Crystal record: AgCd2GaO4 (Aem2)

This crystal was built from AgCd2GaO4 (I-42m; itself a constructed crystal) by rearranging the Ag and Cd atoms into a pattern of space group Aem2.

We optimised the atoms and lattice with plane-wave r2SCAN in VASP, keeping the symmetry. We then ran the hybrid HSE06 (VASP) on the result. For comparison we relaxed it with PBEsol (VASP) and the machine-learned potential MACE-MPA-0.

Computing times, on virtual CPUs of a shared Intel Xeon server
Method | k-points | One run
r2SCAN (VASP) | 5×5×4 | 5.4 min on 4 CPUs
PBEsol (VASP) | 5×5×4 | 4.3 min on 2 CPUs
HSE06 (VASP) | 3×3×2 | 12 min on 16 CPUs
MACE-MPA-0 | n/a | under 1 s on 1 CPU
One run is the wall time to compute the 16-atom cell from scratch, at fixed geometry with those k-points, plus any analysis of its bands, orbitals and charges, which differs between methods.

Optical values are for the mean permittivity over polarisations, from direct transitions, broadened by 0.1 eV or more, and lack excitons, local fields and phonons. They have a k-mesh of their own (8×8×6), which can leave them a few per cent off. In tests on transparent crystals, the index at 589 nm was typically 11% too high in PBEsol and 6% too high in r2SCAN. In tests on known crystals, the index and extinction at 193 nm were typically 0.1 off, and at times 0.6.

Band gap (eV): r2SCAN gives 0.00, HSE06 gives 0.61, PBEsol gives 0.00
Formation energy (eV/atom): r2SCAN gives −1.240, PBEsol gives −1.092, MACE-MPA-0 gives −1.203
Volume per atom (Å³): r2SCAN gives 15.02, PBEsol gives 14.82, MACE-MPA-0 gives 15.58
Reflectance at 589 nm (%): r2SCAN gives 13.2, PBEsol gives 14.0
Refractive index at 589 nm: r2SCAN gives 2.01, PBEsol gives 2.01
Extinction coefficient at 193 nm: r2SCAN gives 0.64, PBEsol gives 0.76

It has no band gap in r2SCAN.

At 0 K, MACE-MPA-0 finds it unstable against strain. In r2SCAN another ordering, of space group Fmm2, lies 30 meV/atom lower.

The crystal is orthorhombic, Aem2 (No. 39), with a = 6.895 Å, b = 6.854 Å, c = 10.172 Å. Its sites are O 4c (0.451, 1/4, 0.3535), 4c (0.013, 1/4, 0.3599), 8d (0.230, 0.028, 0.1440); Ga 4c (0.234, 1/4, 0.2491); Cd 4c (0.724, 1/4, 0.2490), 4a (0, 0, 0.4966); Ag 4b (1/2, 0, 0.0040). Cd has 4 O at 2.16 to 2.29 Å; Ga has 4 O at 1.83 to 1.90 Å; Ag has 4 O at 2.32 to 2.35 Å.